Relaxed structures from a DFT study of the reaction Mg(C5H5)2(g) + H* → MgC5H5* + C5H6(g) (exchange with a surface group; the molecule's C atom bonds to the surface group's H atom, and the rest of the molecule stays on the surface) at a surface P atom on H-covered InP(001)-2×2

They can include metastable forms and reference structures, such as a clean host or a free molecule. Learned potentials proposed many of the starting structures, and made any amorphous part.

A slab (H16In24P32), relaxed in r2SCAN+rVV10 with the first 28 atoms held:
72
Lattice="11.7716 0 0 0 11.7716 0 0 0 27.5" pbc="T T F"
H 0.703 0.703 6
H 6.588 0.703 6
H 2.24 2.24 6
H 8.126 2.24 6
H 5.183 5.183 6
H 11.069 5.183 6
H 0.703 6.588 6
H 6.588 6.588 6
H 2.24 8.126 6
H 8.126 8.126 6
H 5.183 11.069 6
H 11.069 11.069 6
P 1.472 1.472 6.929
P 7.357 1.472 6.929
P 4.414 4.414 6.929
P 10.3 4.414 6.929
P 1.472 7.357 6.929
P 7.357 7.357 6.929
P 4.414 10.3 6.929
P 10.3 10.3 6.929
In 2.943 0 8.4
In 8.829 0 8.4
In 0 2.943 8.4
In 5.886 2.943 8.4
In 2.943 5.886 8.4
In 8.829 5.886 8.4
In 0 8.829 8.4
In 5.886 8.829 8.4
P 4.467 1.451 9.88
P 10.235 1.564 9.876
P 7.452 4.346 9.862
P 1.45 4.468 9.867
P 10.353 7.337 9.88
P 4.349 7.45 9.876
P 1.566 10.232 9.863
P 7.335 10.353 9.867
In 0.038 0.023 11.135
In 5.923 5.909 11.135
In 3 3.013 11.213
In 8.885 8.899 11.213
In 5.931 0.027 11.488
In 8.888 3.019 11.536
In 0.046 5.914 11.488
In 3.002 8.905 11.536
P 1.506 1.502 12.539
P 7.391 7.388 12.54
P 4.477 4.475 12.584
P 10.362 10.361 12.584
P 7.402 1.514 13.065
P 10.361 4.471 13.097
P 1.516 7.4 13.065
P 4.475 10.357 13.097
In 2.914 0.304 14.276
In 0.121 2.727 14.276
In 5.69 3.053 14.289
In 3.242 5.876 14.289
In 8.8 6.189 14.276
In 6.007 8.613 14.276
In 11.575 8.939 14.288
In 9.127 11.762 14.289
P 2.273 3.708 15.443
P 8.158 9.594 15.442
P 6.654 5.215 15.46
P 0.767 11.1 15.46
P 10.98 0.894 15.821
P 3.831 2.146 15.806
P 5.094 6.78 15.822
P 9.717 8.031 15.806
H 1.93 4.031 16.778
H 6.991 4.896 16.797
H 7.815 9.916 16.777
H 1.104 10.779 16.797

A slab (C10H26In24MgP32), relaxed in r2SCAN+rVV10 with the first 28 atoms held:
93
Lattice="11.7716 0 0 0 11.7716 0 0 0 27.5" pbc="T T F"
H 0.703 0.703 6
H 6.588 0.703 6
H 2.24 2.24 6
H 8.126 2.24 6
H 5.183 5.183 6
H 11.069 5.183 6
H 0.703 6.588 6
H 6.588 6.588 6
H 2.24 8.126 6
H 8.126 8.126 6
H 5.183 11.069 6
H 11.069 11.069 6
P 1.472 1.472 6.929
P 7.357 1.472 6.929
P 4.414 4.414 6.929
P 10.3 4.414 6.929
P 1.472 7.357 6.929
P 7.357 7.357 6.929
P 4.414 10.3 6.929
P 10.3 10.3 6.929
In 2.943 0 8.4
In 8.829 0 8.4
In 0 2.943 8.4
In 5.886 2.943 8.4
In 2.943 5.886 8.4
In 8.829 5.886 8.4
In 0 8.829 8.4
In 5.886 8.829 8.4
P 4.463 1.452 9.873
P 10.237 1.561 9.88
P 7.451 4.346 9.862
P 1.451 4.466 9.868
P 10.352 7.339 9.874
P 4.346 7.452 9.88
P 1.56 10.236 9.866
P 7.338 10.351 9.867
In 5.922 5.909 11.133
In 0.036 0.024 11.155
In 2.99 3 11.215
In 8.898 8.906 11.214
In 5.924 0.029 11.473
In 8.886 3.018 11.535
In 0.042 5.919 11.477
In 2.997 8.91 11.538
P 7.412 7.378 12.528
P 1.516 1.49 12.56
P 4.482 4.456 12.575
P 10.37 10.349 12.606
P 7.395 1.505 13.053
P 10.367 4.475 13.086
P 1.495 7.409 13.065
P 4.468 10.377 13.091
In 3.191 5.836 14.246
In 6.041 8.653 14.227
In 2.885 0.279 14.341
In 0.108 2.724 14.271
In 5.681 3.026 14.285
In 8.823 6.193 14.274
In 9.121 11.769 14.288
In 11.591 8.965 14.352
H 3.147 8.747 15.195
P 6.693 5.171 15.437
P 2.262 3.7 15.453
P 8.158 9.595 15.458
P 0.726 11.138 15.515
P 5.117 6.747 15.682
P 10.934 0.933 15.831
P 3.829 2.15 15.829
P 9.707 8.027 15.831
C 3.061 8.938 16.255
H 4.525 10.598 16.591
H 1.933 4.055 16.784
H 6.992 4.895 16.791
H 7.78 9.899 16.789
H 1.501 7.474 16.9
H 1.055 10.832 16.856
C 3.776 9.921 16.984
C 2.186 8.275 17.148
Mg 4.473 7.787 18.052
H 7.439 6.873 18.269
C 3.319 9.883 18.321
C 2.341 8.865 18.423
H 5.575 4.96 18.682
C 6.561 6.953 18.895
C 5.585 5.951 19.113
H 3.662 10.518 19.124
H 1.804 8.59 19.319
C 6.195 8.09 19.658
H 6.751 9.015 19.723
C 4.618 6.468 20.01
H 3.758 5.936 20.391
C 5.001 7.786 20.354
H 4.473 8.445 21.026

A slab (C10H26In24MgP32), relaxed in r2SCAN+rVV10 with the first 28 atoms held:
93
Lattice="11.7716 0 0 0 11.7716 0 0 0 27.5" pbc="T T F"
H 0.703 0.703 6
H 6.588 0.703 6
H 2.24 2.24 6
H 8.126 2.24 6
H 5.183 5.183 6
H 11.069 5.183 6
H 0.703 6.588 6
H 6.588 6.588 6
H 2.24 8.126 6
H 8.126 8.126 6
H 5.183 11.069 6
H 11.069 11.069 6
P 1.472 1.472 6.929
P 7.357 1.472 6.929
P 4.414 4.414 6.929
P 10.3 4.414 6.929
P 1.472 7.357 6.929
P 7.357 7.357 6.929
P 4.414 10.3 6.929
P 10.3 10.3 6.929
In 2.943 0 8.4
In 8.829 0 8.4
In 0 2.943 8.4
In 5.886 2.943 8.4
In 2.943 5.886 8.4
In 8.829 5.886 8.4
In 0 8.829 8.4
In 5.886 8.829 8.4
P 4.464 1.454 9.885
P 10.237 1.562 9.869
P 7.448 4.349 9.863
P 1.456 4.463 9.87
P 10.355 7.335 9.884
P 4.348 7.448 9.87
P 1.565 10.233 9.864
P 7.336 10.353 9.866
In 0.046 0.035 11.137
In 5.909 5.903 11.135
In 3.001 3.012 11.233
In 8.886 8.899 11.213
In 5.932 0.027 11.486
In 8.892 3.016 11.523
In 0.049 5.907 11.487
In 3.004 8.899 11.529
P 7.368 7.4 12.53
P 1.493 1.515 12.56
P 4.469 4.484 12.606
P 10.357 10.376 12.577
P 7.408 1.52 13.055
P 10.364 4.451 13.087
P 1.535 7.388 13.066
P 4.468 10.354 13.088
In 8.764 6.149 14.227
In 11.626 8.975 14.249
In 9.136 0.014 14.287
In 2.926 0.308 14.271
In 0.147 2.751 14.341
In 5.695 3.044 14.288
In 5.983 8.61 14.278
In 3.226 5.849 14.351
H 11.65 6.048 15.206
P 8.12 9.635 15.425
P 2.309 3.673 15.5
P 6.653 5.212 15.476
P 0.779 11.106 15.471
P 9.693 8.062 15.672
P 10.982 0.886 15.844
P 3.873 2.108 15.817
P 5.101 6.782 15.847
C 11.707 5.831 16.263
H 10.246 4.152 16.519
H 1.976 3.979 16.839
H 7.03 4.915 16.809
H 7.824 9.917 16.78
H 1.104 10.756 16.803
C 10.981 4.823 16.947
H 1.458 7.294 16.987
C 0.776 6.48 17.197
Mg 10.231 6.922 18.027
H 7.263 7.861 18.104
C 11.401 4.83 18.296
C 0.593 5.855 18.452
H 9.123 9.714 18.749
C 8.098 7.728 18.779
H 11.04 4.175 19.074
C 9.069 8.7 19.119
H 1.099 6.115 19.369
H 7.822 5.627 19.472
C 8.393 6.544 19.498
C 9.964 8.116 20.05
C 9.539 6.788 20.292
H 10.804 8.609 20.519
H 10.013 6.083 20.959

A slab (C10H26In24MgP32), relaxed in r2SCAN+rVV10 with the first 28 atoms held:
93
Lattice="11.7716 0 0 0 11.7716 0 0 0 27.5" pbc="T T F"
H 0.703 0.703 6
H 6.588 0.703 6
H 2.24 2.24 6
H 8.126 2.24 6
H 5.183 5.183 6
H 11.069 5.183 6
H 0.703 6.588 6
H 6.588 6.588 6
H 2.24 8.126 6
H 8.126 8.126 6
H 5.183 11.069 6
H 11.069 11.069 6
P 1.472 1.472 6.929
P 7.357 1.472 6.929
P 4.414 4.414 6.929
P 10.3 4.414 6.929
P 1.472 7.357 6.929
P 7.357 7.357 6.929
P 4.414 10.3 6.929
P 10.3 10.3 6.929
In 2.943 0 8.4
In 8.829 0 8.4
In 0 2.943 8.4
In 5.886 2.943 8.4
In 2.943 5.886 8.4
In 8.829 5.886 8.4
In 0 8.829 8.4
In 5.886 8.829 8.4
P 4.464 1.454 9.884
P 10.238 1.562 9.87
P 7.449 4.349 9.863
P 1.456 4.463 9.87
P 10.355 7.335 9.884
P 4.347 7.449 9.87
P 1.565 10.234 9.864
P 7.337 10.353 9.866
In 0.045 0.035 11.137
In 5.909 5.902 11.133
In 2.999 3.01 11.233
In 8.886 8.898 11.213
In 5.931 0.027 11.485
In 8.893 3.015 11.523
In 0.048 5.906 11.487
In 3.002 8.898 11.53
P 7.366 7.401 12.528
P 1.489 1.517 12.561
P 4.47 4.481 12.603
P 10.358 10.374 12.578
P 7.409 1.52 13.055
P 10.363 4.451 13.086
P 1.534 7.387 13.067
P 4.467 10.354 13.087
In 8.764 6.151 14.225
In 9.137 0.013 14.287
In 2.924 0.308 14.268
In 0.145 2.754 14.346
In 5.695 3.043 14.288
In 3.227 5.847 14.344
In 5.981 8.609 14.278
In 11.624 8.973 14.253
H 11.652 6.051 15.219
P 8.118 9.634 15.424
P 2.31 3.672 15.5
P 6.652 5.213 15.474
P 0.778 11.106 15.472
P 9.69 8.06 15.676
P 10.981 0.884 15.846
P 3.873 2.106 15.815
P 5.097 6.78 15.844
C 11.687 5.812 16.272
H 10.201 4.146 16.468
H 1.978 3.978 16.839
H 7.03 4.917 16.807
H 7.818 9.918 16.777
H 1.107 10.758 16.804
C 10.937 4.798 16.922
H 1.445 7.238 17.054
C 0.747 6.431 17.235
Mg 10.19 6.879 18.022
H 7.213 7.81 18.075
C 11.333 4.771 18.279
C 0.533 5.781 18.473
C 8.041 7.673 18.757
H 9.053 9.664 18.764
H 10.951 4.102 19.035
C 9.003 8.645 19.121
H 7.769 5.562 19.425
H 1.027 6.013 19.405
C 8.336 6.481 19.465
C 9.893 8.055 20.052
C 9.474 6.721 20.272
H 10.725 8.547 20.535
H 9.942 6.01 20.936

A slab (C5H20In24MgP32), relaxed in r2SCAN+rVV10 with the first 28 atoms held:
82
Lattice="11.7716 0 0 0 11.7716 0 0 0 27.5" pbc="T T F"
H 0.703 0.703 6
H 6.588 0.703 6
H 2.24 2.24 6
H 8.126 2.24 6
H 5.183 5.183 6
H 11.069 5.183 6
H 0.703 6.588 6
H 6.588 6.588 6
H 2.24 8.126 6
H 8.126 8.126 6
H 5.183 11.069 6
H 11.069 11.069 6
P 1.472 1.472 6.929
P 7.357 1.472 6.929
P 4.414 4.414 6.929
P 10.3 4.414 6.929
P 1.472 7.357 6.929
P 7.357 7.357 6.929
P 4.414 10.3 6.929
P 10.3 10.3 6.929
In 2.943 0 8.4
In 8.829 0 8.4
In 0 2.943 8.4
In 5.886 2.943 8.4
In 2.943 5.886 8.4
In 8.829 5.886 8.4
In 0 8.829 8.4
In 5.886 8.829 8.4
P 4.464 1.455 9.879
P 10.234 1.564 9.876
P 7.449 4.348 9.865
P 1.453 4.466 9.869
P 10.352 7.338 9.877
P 4.347 7.45 9.875
P 1.564 10.233 9.862
P 7.335 10.354 9.867
In 0.036 0.024 11.135
In 5.919 5.913 11.14
In 3.002 3.014 11.223
In 8.889 8.902 11.213
In 5.934 0.039 11.482
In 8.886 3.018 11.539
In 0.035 5.908 11.48
In 3.001 8.906 11.532
P 1.506 1.501 12.542
P 7.405 7.381 12.531
P 4.492 4.464 12.594
P 10.365 10.359 12.587
P 7.399 1.515 13.068
P 10.359 4.473 13.094
P 1.503 7.405 13.055
P 4.468 10.37 13.085
In 6.037 8.656 14.231
In 2.914 0.312 14.283
In 0.105 2.721 14.268
In 5.739 3.096 14.326
In 3.183 5.836 14.255
In 8.738 6.13 14.293
In 11.56 8.929 14.298
In 9.128 11.769 14.282
P 2.261 3.69 15.447
P 8.166 9.595 15.444
P 0.765 11.096 15.461
P 6.749 5.12 15.613
P 5.136 6.734 15.679
P 10.976 0.891 15.823
P 3.84 2.152 15.803
P 9.697 8.007 15.795
H 1.922 4.033 16.778
H 7.805 9.911 16.776
H 1.101 10.784 16.8
Mg 6.314 6.116 17.873
H 8.604 7.566 19.21
H 6.18 8.717 19.421
C 7.683 7.066 19.471
C 6.404 7.672 19.579
H 8.335 4.957 19.793
C 7.541 5.689 19.779
C 5.472 6.67 19.947
C 6.175 5.441 20.068
H 4.417 6.818 20.123
H 5.748 4.492 20.359
